Relaxed structures: Fm-3m PbF2(111) on F-43m GaAs(111)A

4 cells of PbF2(111) on 4 of GaAs(111)A, with [1-10] along [10-1]; the film is strained by −4.1% and −4.1% in the plane and +5.0% along its normal. The learned potential PET-MAD placed the film on the substrate, for up to three pairs of terminations. DFT then relaxed up to 6 Å on each side of the interface, with the rest of the substrate held and the rest of the film rigid, and the same atoms of each slab alone.

The interface (28 As, 48 F, 28 Ga and 24 Pb atoms), relaxed in r2SCAN+rVV10:
128
Lattice="7.9899 0 0 3.9949 6.9194 0 0 0 57.6" pbc="T T F"
Ga 7.988 0.003 7.298
As 3.997 2.302 8.164
As 7.989 2.205 8.589
As 5.909 5.815 8.578
As 10.079 5.814 8.584
Ga 3.997 0.145 9.246
Ga 2.13 3.381 9.241
Ga 5.86 3.387 9.245
Ga 4.004 6.919 9.806
As 5.996 3.461 11.774
As 9.984 3.462 11.771
As 7.991 6.913 11.773
As 3.994 6.918 12.109
Ga 1.998 1.153 12.662
Ga 5.992 1.153 12.662
Ga 3.995 4.613 12.662
Ga 7.99 4.613 12.662
As 1.998 1.153 15.109
As 5.992 1.153 15.109
As 3.995 4.613 15.109
As 7.99 4.613 15.109
Ga 3.995 2.307 15.924
Ga 7.99 2.307 15.924
Ga 5.992 5.766 15.924
Ga 9.987 5.766 15.924
As 3.995 2.307 18.371
As 7.99 2.307 18.371
As 5.992 5.766 18.371
As 9.987 5.766 18.371
Ga 0 0 19.186
Ga 3.995 0 19.186
Ga 1.998 3.46 19.186
Ga 5.992 3.46 19.186
As 0 0 21.632
As 3.995 0 21.632
As 1.998 3.46 21.632
As 5.992 3.46 21.632
Ga 1.998 1.153 22.448
Ga 5.992 1.153 22.448
Ga 3.995 4.613 22.448
Ga 7.99 4.613 22.448
As 1.991 1.149 24.886
As 6.008 1.153 24.886
As 4.004 4.625 24.886
As 8.002 4.619 24.923
Ga 3.998 2.307 25.643
Ga 7.995 2.3 25.746
Ga 5.99 5.773 25.746
Ga 10.013 5.78 25.753
As 3.989 2.301 28.106
As 7.987 2.038 28.21
As 5.76 5.895 28.21
As 10.276 5.93 28.22
Ga 6.12 3.532 28.445
Ga 9.856 3.555 28.443
Ga 8.009 6.754 28.441
F 4.007 0.001 30.558
F 5.99 3.449 30.557
F 2.012 3.461 30.56
F 4.003 6.915 31.092
Pb 4 2.303 31.564
Pb 7.999 2.293 31.552
Pb 5.991 5.768 31.552
Pb 10.004 5.772 31.561
F 2.053 1.177 32.51
F 5.953 1.183 32.509
F 4.003 4.556 32.506
F 7.998 4.611 32.59
F 3.999 2.303 34.142
F 7.997 2.281 34.142
F 5.982 5.777 34.142
F 10.012 5.775 34.147
Pb 2.004 1.151 35.127
Pb 5.998 1.153 35.125
Pb 4.003 4.609 35.125
Pb 7.995 4.609 35.1
F 2.003 3.458 36.08
F 5.999 3.458 36.08
F 4.001 6.918 36.08
F 7.996 6.918 36.08
F 2.004 1.145 37.746
F 5.999 1.145 37.746
F 4.002 4.605 37.746
F 7.997 4.605 37.746
Pb 2.004 3.455 38.699
Pb 5.999 3.455 38.699
Pb 4.002 6.915 38.699
Pb 7.997 6.915 38.699
F 4.001 2.305 39.652
F 7.996 2.305 39.652
F 5.998 5.764 39.652
F 9.993 5.764 39.652
F 2.004 3.452 41.319
F 5.999 3.452 41.319
F 4.002 6.912 41.319
F 7.997 6.912 41.319
Pb 4.002 2.302 42.272
Pb 7.997 2.302 42.272
Pb 5.999 5.761 42.272
Pb 9.994 5.761 42.272
F 2.004 1.152 43.225
F 5.998 1.152 43.225
F 4.001 4.611 43.225
F 7.996 4.611 43.225
F 4.002 2.299 44.892
F 7.997 2.299 44.892
F 5.999 5.758 44.892
F 9.994 5.758 44.892
Pb 2.001 1.147 45.863
Pb 5.996 1.147 45.863
Pb 3.998 4.607 45.863
Pb 7.993 4.607 45.863
F 2.002 3.453 46.853
F 5.997 3.453 46.853
F 3.999 6.913 46.853
F 7.994 6.913 46.853
F 2.001 1.145 48.417
F 5.996 1.145 48.417
F 3.998 4.605 48.417
F 7.993 4.605 48.417
Pb 1.997 3.452 49.426
Pb 5.992 3.452 49.426
Pb 3.994 6.912 49.426
Pb 7.989 6.912 49.426
F 3.995 2.3 50.289
F 7.99 2.3 50.289
F 5.992 5.76 50.289
F 9.987 5.76 50.289

The strained slab of Fm-3m PbF2(111) alone (48 F and 24 Pb atoms), relaxed in r2SCAN+rVV10:
72
Lattice="7.9899 0 0 3.9949 6.9194 0 0 0 33.6" pbc="T T F"
F 1.998 3.453 7.032
F 5.993 3.451 7.032
F 3.995 6.913 7.032
F 7.992 6.911 7.032
Pb 3.994 2.298 7.893
Pb 7.99 2.298 7.893
Pb 5.991 5.758 7.893
Pb 9.988 5.758 7.894
F 1.997 1.146 8.89
F 5.993 1.146 8.891
F 3.994 4.604 8.89
F 7.991 4.606 8.89
F 3.995 2.299 10.432
F 7.989 2.3 10.431
F 5.992 5.76 10.433
F 9.986 5.759 10.431
Pb 1.996 1.147 11.433
Pb 5.992 1.145 11.433
Pb 3.993 4.605 11.433
Pb 7.99 4.604 11.433
F 1.998 3.453 12.393
F 5.993 3.453 12.393
F 3.995 6.912 12.393
F 7.99 6.912 12.393
F 1.998 1.14 14.059
F 5.993 1.14 14.059
F 3.996 4.6 14.059
F 7.991 4.6 14.059
Pb 1.999 3.45 15.012
Pb 5.994 3.45 15.012
Pb 3.996 6.909 15.012
Pb 7.991 6.909 15.012
F 3.995 2.299 15.966
F 7.99 2.299 15.966
F 5.993 5.759 15.966
F 9.988 5.759 15.966
F 1.998 3.447 17.632
F 5.993 3.447 17.632
F 3.996 6.906 17.632
F 7.991 6.906 17.632
Pb 3.996 2.296 18.585
Pb 7.991 2.296 18.585
Pb 5.994 5.756 18.585
Pb 9.989 5.756 18.585
F 1.998 1.146 19.538
F 5.993 1.146 19.538
F 3.995 4.606 19.538
F 7.99 4.606 19.538
F 3.996 2.293 21.205
F 7.991 2.293 21.205
F 5.993 5.753 21.205
F 9.988 5.753 21.205
Pb 1.995 1.142 22.176
Pb 5.99 1.142 22.176
Pb 3.992 4.601 22.176
Pb 7.987 4.601 22.176
F 1.996 3.448 23.166
F 5.991 3.448 23.166
F 3.994 6.907 23.166
F 7.989 6.907 23.166
F 1.995 1.14 24.73
F 5.99 1.14 24.73
F 3.993 4.6 24.73
F 7.988 4.6 24.73
Pb 1.991 3.447 25.739
Pb 5.986 3.447 25.739
Pb 3.989 6.906 25.739
Pb 7.984 6.906 25.739
F 3.989 2.295 26.602
F 7.984 2.295 26.602
F 5.986 5.755 26.602
F 9.981 5.755 26.602

The interface (28 As, 48 F, 28 Ga and 24 Pb atoms), relaxed in r2SCAN+rVV10:
128
Lattice="7.9899 0 0 3.9949 6.9194 0 0 0 57.6" pbc="T T F"
As 4.051 2.331 6.789
As 7.944 2.33 6.79
As 5.997 5.704 6.785
Ga 0.418 0.232 7.887
Ga 3.59 0.231 7.884
Ga 2.004 2.982 7.884
Ga 5.997 3.459 7.865
As 5.994 3.458 10.319
As 9.989 3.481 10.294
As 8.008 6.909 10.297
As 11.969 6.908 10.297
Ga 1.998 1.155 11.121
Ga 5.993 1.17 11.117
Ga 4.011 4.605 11.118
Ga 7.975 4.605 11.117
As 1.998 1.153 13.575
As 5.992 1.153 13.575
As 3.995 4.613 13.575
As 7.99 4.613 13.575
Ga 3.995 2.307 14.391
Ga 7.99 2.307 14.391
Ga 5.992 5.766 14.391
Ga 9.987 5.766 14.391
As 3.995 2.307 16.837
As 7.99 2.307 16.837
As 5.992 5.766 16.837
As 9.987 5.766 16.837
Ga 0 0 17.652
Ga 3.995 0 17.652
Ga 1.998 3.46 17.652
Ga 5.992 3.46 17.652
As 0 0 20.099
As 3.995 0 20.099
As 1.998 3.46 20.099
As 5.992 3.46 20.099
Ga 1.998 1.153 20.914
Ga 5.992 1.153 20.914
Ga 3.995 4.613 20.914
Ga 7.99 4.613 20.914
As 1.998 1.153 23.361
As 5.992 1.153 23.361
As 3.995 4.613 23.361
As 7.99 4.613 23.361
Ga 7.991 2.307 23.823
Ga 3.998 2.335 24.294
Ga 5.971 5.754 24.29
Ga 10.014 5.755 24.293
As 8.009 2.319 26.108
As 4.031 2.418 26.867
As 5.947 5.741 26.865
As 10.101 5.744 26.866
Ga 4.031 0.022 27.069
Ga 8.038 0.389 27.589
Ga 6.352 3.309 27.588
Ga 9.699 3.295 27.561
As 8.031 2.333 29.284
F 4.697 0.417 31.048
F 2.729 3.891 31.114
F 0.748 0.262 31.309
F 6.587 3.989 31.303
Pb 2.707 1.558 32.055
Pb 6.703 1.572 32.05
Pb 8.689 5.039 32.056
Pb 4.645 4.996 32.196
F 8.699 2.724 33.028
F 4.689 2.626 33.099
F 6.75 6.214 33.083
F 10.606 6.221 33.098
F 2.685 1.573 34.609
F 8.688 5.013 34.611
F 6.724 1.585 34.67
F 4.706 5.032 34.69
Pb 4.706 2.711 35.644
Pb 8.7 2.727 35.62
Pb 6.709 6.19 35.626
Pb 10.685 6.194 35.643
F 0.709 0.418 36.589
F 4.704 0.418 36.589
F 2.706 3.878 36.589
F 6.701 3.878 36.589
F 4.704 2.731 38.255
F 8.699 2.731 38.255
F 6.702 6.191 38.255
F 10.697 6.191 38.255
Pb 0.71 0.421 39.208
Pb 4.705 0.421 39.208
Pb 2.707 3.881 39.208
Pb 6.702 3.881 39.208
F 2.706 1.572 40.162
F 6.701 1.572 40.162
F 4.704 5.031 40.162
F 8.699 5.031 40.162
F 0.71 0.424 41.828
F 4.704 0.424 41.828
F 2.707 3.884 41.828
F 6.702 3.884 41.828
Pb 2.707 1.575 42.781
Pb 6.702 1.575 42.781
Pb 4.705 5.034 42.781
Pb 8.7 5.034 42.781
F 4.704 2.725 43.734
F 8.699 2.725 43.734
F 6.701 6.184 43.734
F 10.696 6.184 43.734
F 2.707 1.578 45.401
F 6.702 1.578 45.401
F 4.704 5.037 45.401
F 8.699 5.037 45.401
Pb 4.701 2.729 46.372
Pb 8.696 2.729 46.372
Pb 6.698 6.189 46.372
Pb 10.693 6.189 46.372
F 0.707 0.423 47.362
F 4.702 0.423 47.362
F 2.705 3.883 47.362
F 6.7 3.883 47.362
F 4.701 2.731 48.926
F 8.696 2.731 48.926
F 6.699 6.191 48.926
F 10.694 6.191 48.926
Pb 0.702 0.424 49.935
Pb 4.697 0.424 49.935
Pb 2.7 3.884 49.935
Pb 6.695 3.884 49.935
F 2.7 1.576 50.798
F 6.695 1.576 50.798
F 4.697 5.035 50.798
F 8.693 5.035 50.798
